Relaxed structures: Im-3m Li(110) on Pm-3m BaNbO3(110)

11 cells of Li(110) on 4 of BaNbO3(110), with [1-13] along [1-10]; the film is strained by +0.3% and +0.3% in the plane and −0.1% along its normal. The learned potential PET-MAD placed the film on the substrate, for up to three pairs of terminations. DFT then relaxed up to 6 Å on each side of the interface, with the rest of the substrate held and the rest of the film rigid, and the same atoms of each slab alone.

The interface (Ba16Li55Nb16O48), relaxed in r2SCAN+rVV10:
135
Lattice="0 5.78 0 -16.3483 0 0 0 0 35.84" pbc="T T F"
O -14.303 1.558 6.751
O -10.216 1.558 6.751
O -6.129 1.558 6.751
O -2.042 1.558 6.751
Ba -12.261 2.951 7.826
Ba -8.174 2.951 7.826
Ba -4.087 2.951 7.826
Ba 0 2.951 7.826
Nb -14.307 0.18 7.95
Nb -10.22 0.18 7.95
Nb -6.133 0.18 7.95
Nb -2.046 0.18 7.95
O -16.345 5.768 7.985
O -12.258 5.768 7.985
O -8.171 5.768 7.985
O -4.084 5.768 7.985
O -14.305 4.267 9.352
O -10.218 4.267 9.352
O -6.131 4.267 9.352
O -2.044 4.267 9.352
O -14.304 1.361 9.52
O -10.217 1.361 9.52
O -6.13 1.361 9.52
O -2.043 1.361 9.52
Nb -14.303 2.888 10.844
O -12.261 2.889 10.843
Nb -10.216 2.888 10.844
O -8.174 2.889 10.843
Nb -6.129 2.888 10.844
O -4.087 2.889 10.843
Nb -2.042 2.888 10.844
O 0 2.889 10.843
Ba -12.264 5.751 10.841
Ba -8.177 5.751 10.841
Ba -4.09 5.751 10.841
Ba -0.003 5.751 10.841
O -14.305 1.445 12.304
O -10.218 1.445 12.304
O -6.131 1.445 12.304
O -2.043 1.445 12.304
O -14.305 4.335 12.304
O -10.218 4.335 12.304
O -6.131 4.335 12.304
O -2.043 4.335 12.304
Nb -14.292 0 13.741
Ba -12.251 2.879 13.746
Ba -8.194 2.878 13.729
Ba -4.073 2.879 13.713
Ba -0.002 2.886 13.733
Nb -6.126 5.778 13.722
O -4.088 5.776 13.736
Nb -2.054 5.778 13.748
O -8.174 0.01 13.754
O -0.002 0.012 13.753
O -12.258 5.778 13.753
Nb -10.223 5.773 13.758
O -14.304 4.281 15.134
O -10.205 4.274 15.147
O -6.11 4.255 15.11
O -14.265 1.422 15.249
O -6.102 1.411 15.21
O -2.092 1.426 15.206
O -2.076 4.273 15.18
O -10.235 1.408 15.273
Ba -16.331 0.038 16.496
Ba -8.17 0.018 16.567
Ba -4.131 0.026 16.583
O 0.001 2.841 16.607
Nb -14.269 2.947 16.648
Nb -6.144 2.932 16.608
O -8.152 2.831 16.66
O -12.262 2.932 16.691
Nb -10.224 2.941 16.699
Nb -2.05 2.878 16.69
Ba -12.249 5.773 16.686
O -4.099 2.899 16.791
O -14.552 4.279 18.087
O -10.015 4.276 18.1
O -6.199 4.067 18.171
O -1.855 3.399 18.511
Li -16.249 3.197 18.581
Li -7.909 3.088 18.761
Li -4.654 2.962 18.915
Li -14.873 0.059 19.276
Li -9.768 5.771 19.314
Li -6.129 5.408 19.449
Li -1.977 1.913 19.613
Li -10.628 3.318 19.589
Li -13.694 3.492 19.551
Li -2.162 4.768 19.649
Li -12.306 1.002 19.995
Li -6.955 1.385 21.65
Li -3.922 0.713 21.7
Li -15.802 2.833 21.818
Li -0.836 0.205 21.936
Li -9.892 1.73 21.885
Li -8.361 4.45 21.939
Li -5.32 3.863 21.972
Li -11.379 4.888 22.018
Li -14.226 5.485 22.084
Li -12.84 2.455 22.198
Li -2.46 3.341 22.183
Li -9.108 0.224 24.404
Li -12.08 0.749 24.404
Li -15.053 1.275 24.404
Li -1.677 1.8 24.404
Li -4.649 2.326 24.404
Li -7.622 2.851 24.404
Li -10.594 3.377 24.404
Li -13.567 3.902 24.404
Li -0.191 4.428 24.404
Li -3.163 4.953 24.404
Li -6.136 5.479 24.404
Li -0.933 0.226 26.817
Li -3.906 0.752 26.817
Li -6.878 1.277 26.817
Li -9.85 1.802 26.817
Li -12.823 2.328 26.817
Li -15.795 2.853 26.817
Li -2.419 3.379 26.817
Li -5.392 3.904 26.817
Li -8.364 4.43 26.817
Li -11.337 4.955 26.817
Li -14.309 5.481 26.817
Li -9.107 0.228 29.177
Li -12.079 0.754 29.177
Li -15.052 1.279 29.177
Li -1.676 1.804 29.177
Li -4.648 2.33 29.177
Li -7.62 2.855 29.177
Li -10.593 3.381 29.177
Li -13.565 3.906 29.177
Li -0.189 4.432 29.177
Li -3.162 4.957 29.177
Li -6.134 5.483 29.177

The strained slab of Im-3m Li(110) alone (Li55), relaxed in r2SCAN+rVV10:
55
Lattice="0 5.78 0 -16.3483 0 0 0 0 23.04" pbc="T T F"
Li -9.101 0.211 6.75
Li -12.073 0.736 6.75
Li -15.046 1.262 6.75
Li -1.67 1.787 6.75
Li -4.642 2.312 6.75
Li -7.615 2.838 6.75
Li -10.587 3.363 6.75
Li -13.559 3.889 6.75
Li -0.184 4.414 6.75
Li -3.156 4.94 6.75
Li -6.128 5.465 6.75
Li -0.926 0.209 9.108
Li -3.898 0.735 9.108
Li -6.871 1.26 9.108
Li -9.843 1.785 9.108
Li -12.816 2.311 9.108
Li -15.788 2.836 9.108
Li -2.412 3.362 9.108
Li -5.385 3.887 9.108
Li -8.357 4.413 9.108
Li -11.329 4.938 9.108
Li -14.302 5.464 9.108
Li -9.101 0.206 11.517
Li -12.074 0.731 11.517
Li -15.046 1.257 11.517
Li -1.67 1.782 11.517
Li -4.643 2.308 11.517
Li -7.615 2.833 11.517
Li -10.588 3.359 11.517
Li -13.56 3.884 11.517
Li -0.184 4.41 11.517
Li -3.157 4.935 11.517
Li -6.129 5.46 11.517
Li -0.927 0.208 13.93
Li -3.899 0.734 13.93
Li -6.872 1.259 13.93
Li -9.844 1.784 13.93
Li -12.816 2.31 13.93
Li -15.789 2.835 13.93
Li -2.413 3.361 13.93
Li -5.385 3.886 13.93
Li -8.358 4.412 13.93
Li -11.33 4.937 13.93
Li -14.303 5.463 13.93
Li -9.1 0.21 16.29
Li -12.073 0.736 16.29
Li -15.045 1.261 16.29
Li -1.669 1.786 16.29
Li -4.641 2.312 16.29
Li -7.614 2.837 16.29
Li -10.586 3.363 16.29
Li -13.559 3.888 16.29
Li -0.183 4.414 16.29
Li -3.155 4.939 16.29
Li -6.128 5.465 16.29
